Relaxed crystal structures

Tl3PS4 (R3m), relaxed in r2SCAN:
{"group": "R3m", "cell": {"a": 9.332, "c": 8.386}, "sites": [["Tl", "9b", 0.1421, 0.8579, 0], ["P", "3a", 0, 0, 0.5921], ["S", "3a", 0, 0, 0.3428], ["S", "9b", 0.2139, 0.7861, 0.339]]}

Tl3PS4 (P-1), relaxed in r2SCAN:
{"group": "P-1", "cell": {"a": 6.286, "b": 6.141, "c": 12.826, "alpha": 104.2, "beta": 107.67, "gamma": 102.4}, "sites": [["Tl", "2i", 0.7716, 0.7522, 0.2122], ["Tl", "2i", 0.7355, 0.1921, -0.0107], ["Tl", "2i", 0.7487, 0.2378, 0.4918], ["P", "2i", 0.2749, 0.3102, 0.2524], ["S", "2i", -0.0305, 0.335, 0.2722], ["S", "2i", 0.3132, -0.0074, 0.2639], ["S", "2i", 0.2604, 0.3259, 0.0908], ["S", "2i", 0.5594, 0.5805, 0.3787]]}

Tl3PS4 (Cmcm), relaxed in r2SCAN:
{"group": "Cmcm", "cell": {"a": 9.597, "b": 7.901, "c": 11.598}, "sites": [["Tl", "4c", 0, 0.0307, 0.25], ["Tl", "8e", 0.2549, 0, 0], ["P", "4c", 0, 0.5337, 0.25], ["S", "8f", 0, 0.3139, 0.6054], ["S", "8g", 0.1729, 0.3826, 0.25]]}

Tl3PS4 (P63), relaxed in r2SCAN:
{"group": "P6_3", "cell": {"a": 9.579, "c": 6.066}, "sites": [["Tl", "6c", 0.0539, 0.3376, 0.51], ["P", "2b", "1/3", "2/3", 0.1254], ["S", "2b", "1/3", "2/3", 0.4658], ["S", "6c", 0.5243, 0.6442, 1.0208]]}

Tl3POS3 (P-1), relaxed in r2SCAN:
{"group": "P-1", "cell": {"a": 6.171, "b": 6.151, "c": 14.722, "alpha": 114.84, "beta": 112.65, "gamma": 102.99}, "sites": [["Tl", "2i", 0.6748, 0.6895, 0.2249], ["Tl", "2i", 0.7773, 0.2214, -0.0034], ["Tl", "2i", 0.7437, 0.2604, 0.4867], ["P", "2i", 0.2077, 0.2359, 0.2404], ["S", "2i", -0.1245, 0.2502, 0.2363], ["S", "2i", 0.2211, -0.094, 0.2409], ["O", "2i", 0.2019, 0.2154, 0.1316], ["S", "2i", 0.5423, 0.5819, 0.3935]]}
